Relaxed structures from a DFT study of the aqueous cleavage of the Si-N bond of Si(NH2)2(OH)-NH2 (a cluster model of silicon nitride) by water (helped by H3PO4); 3 further explicit waters

They can include metastable forms and fragments. Learned potentials proposed many of the starting structures.

The reactants' complex (18 H, 3 N, 9 O, 1 P and 1 Si atoms, singlet), relaxed in B3LYP-D4 in a continuum of water:
32
pbc="F F F"
N 0.184 1.562 -0.888
Si 0.602 1.768 0.889
N 0.375 3.366 1.367
O -0.44 0.815 1.666
N 2.236 1.237 0.953
O 1.756 -3.819 0.991
O 0.23 -1.364 -1.324
P -0.936 -2.126 -0.514
O -1.008 -1.57 0.887
O -0.469 -3.652 -0.451
O -2.169 -2.059 -1.362
O 2.54 -1.372 -0.026
O -2.48 2.347 -1.13
O -3.857 0.008 -1.025
H -0.799 1.898 -1.068
H 0.804 2.084 -1.52
H 1.112 4.062 1.283
H -0.545 3.788 1.469
H -0.65 -0.123 1.339
H 2.648 1.204 1.888
H 2.479 -0.456 0.369
H -4.271 -0.107 -0.156
H 2.12 -2.931 0.764
H 0.21 0.568 -1.183
H 1.59 -3.791 1.946
H 0.342 -3.785 0.127
H 1.131 -1.416 -0.885
H 3.349 -1.379 -0.561
H -3.001 1.502 -1.105
H -2.739 2.782 -1.957
H 2.895 1.724 0.339
H -3.238 -0.765 -1.122

The products' complex (18 H, 3 N, 9 O, 1 P and 1 Si atoms, singlet), relaxed in B3LYP-D4 in a continuum of water:
32
pbc="F F F"
N -0.031 2.207 -1.466
Si -1.12 1.465 -0.01
N -2.232 0.8 1.45
O -2.004 2.866 0.11
N -0.636 -2.375 0.253
O 0.311 -0.445 -2.681
O 1.693 -1.872 -0.959
P 2.812 -1.235 -0.103
O 2.614 -1.571 1.378
O 4.198 -1.517 -0.632
O 2.637 0.384 -0.256
O 0.274 1.266 0.863
O 0.386 -0.829 2.502
O -1.647 0.205 -0.944
H -0.589 2.652 -2.202
H 0.512 1.47 -1.936
H -1.937 -0.116 1.802
H -3.211 0.704 1.162
H -1.815 3.604 -0.486
H -2.227 1.436 2.254
H -1.317 -1.741 -0.189
H -0.96 -3.344 0.193
H 1.791 0.717 0.129
H 0.309 -2.244 -0.235
H 0.635 2.912 -1.133
H 0.889 -1.013 -2.086
H 0.272 0.592 1.597
H -0.523 -2.093 1.24
H 1.282 -1.131 2.136
H 0.213 -0.928 -3.514
H -1.062 -0.055 -1.702
H 0.482 -0.774 3.464

An intermediate (18 H, 3 N, 9 O, 1 P and 1 Si atoms, singlet), relaxed in B3LYP-D4 in a continuum of water:
32
pbc="F F F"
N 1.622 -0.108 -0.664
Si 1.192 -0.315 1.015
N 1.234 1.634 1.255
O 2.302 -0.553 2.234
N 1.168 -2.241 0.785
O 0.075 2.92 -1.057
O -2.096 1.331 -1.136
P -2.072 -0.084 -1.676
O -2.257 -1.112 -0.454
O -3.059 -0.453 -2.73
O -0.601 -0.4 -2.246
O -1.972 1.792 1.516
O 0.086 -3.134 -1.822
O -0.424 -0.389 1.402
H 0.177 -0.189 -1.632
H 2.128 -0.867 -1.121
H 0.801 1.939 2.133
H 0.75 2.144 0.486
H 2.637 0.209 2.726
H -0.931 0.447 1.582
H 2.114 -2.631 0.732
H 2.193 1.998 1.269
H -0.735 2.354 -1.15
H 0.717 -2.695 1.584
H 2.04 0.775 -0.956
H -0.717 -3.673 -1.757
H -2.819 1.596 1.943
H -2.13 1.662 0.544
H -0.231 -2.252 -2.107
H -0.261 3.816 -0.91
H -1.604 -0.957 0.279
H 0.673 -2.563 -0.067

An intermediate (18 H, 3 N, 9 O, 1 P and 1 Si atoms, singlet), relaxed in B3LYP-D4 in a continuum of water:
32
pbc="F F F"
N 0.637 0.775 -1.019
Si 0.241 1.545 0.616
N 0.291 3.228 0.774
O -0.192 0.47 1.759
N 2.122 1.396 1.074
O -1.492 -0.054 -2.787
O 0.878 -1.969 -0.763
P -0.439 -2.463 -0.158
O -0.585 -2.044 1.301
O -0.427 -4.094 -0.211
O -1.654 -2.097 -1.009
O 2.912 -1.374 0.871
O -1.571 1.702 0.068
O -3.164 -0.256 0.117
H -0.146 0.768 -1.703
H 1.44 1.214 -1.483
H 1.123 3.746 1.038
H -0.527 3.823 0.68
H -0.357 -0.516 1.57
H 2.273 1.707 2.039
H 2.451 0.408 1.036
H -3.367 -0.515 1.029
H -1.129 -0.367 -3.628
H 0.866 -0.253 -0.916
H -1.531 -0.859 -2.206
H 0.318 -4.481 0.278
H 2.154 -1.67 0.295
H 2.766 -1.812 1.722
H -1.799 2.223 -0.719
H -2.22 0.887 0.113
H 2.759 1.95 0.49
H -2.635 -1.019 -0.27

An intermediate (18 H, 3 N, 9 O, 1 P and 1 Si atoms, singlet), relaxed in B3LYP-D4 in a continuum of water:
32
pbc="F F F"
N 1.295 -2.189 -1.643
Si 0.603 -1.061 -0.565
N -1.038 -0.425 -0.675
O 1.523 -0.421 0.657
N -0.034 -2.524 0.583
O 1.21 0.318 -1.72
O -1.52 2.737 3.174
P -0.599 2.053 2.045
O 0.287 3.153 1.535
O -1.659 1.604 0.952
O 0.092 0.827 2.602
O 0.144 0.421 -4.151
O 1.429 2.761 -0.853
O -1.417 -1.395 2.89
H 1.24 -3.196 -1.53
H 1.85 -1.918 -2.448
H -1.795 -1.083 -0.487
H -1.257 0.052 -1.55
H 1.039 -0.01 1.417
H 0.755 -3.072 0.938
H -0.655 -3.186 0.105
H 0.807 0.375 -2.634
H 1.282 1.256 -1.345
H -2.125 2.12 3.619
H -0.547 -2.181 1.418
H -1.377 0.808 0.36
H -0.282 -0.424 -4.371
H -0.568 1.077 -4.213
H 1.024 2.913 0.047
H 2.366 2.986 -0.752
H -1.194 -1.813 3.735
H -0.878 -0.563 2.861
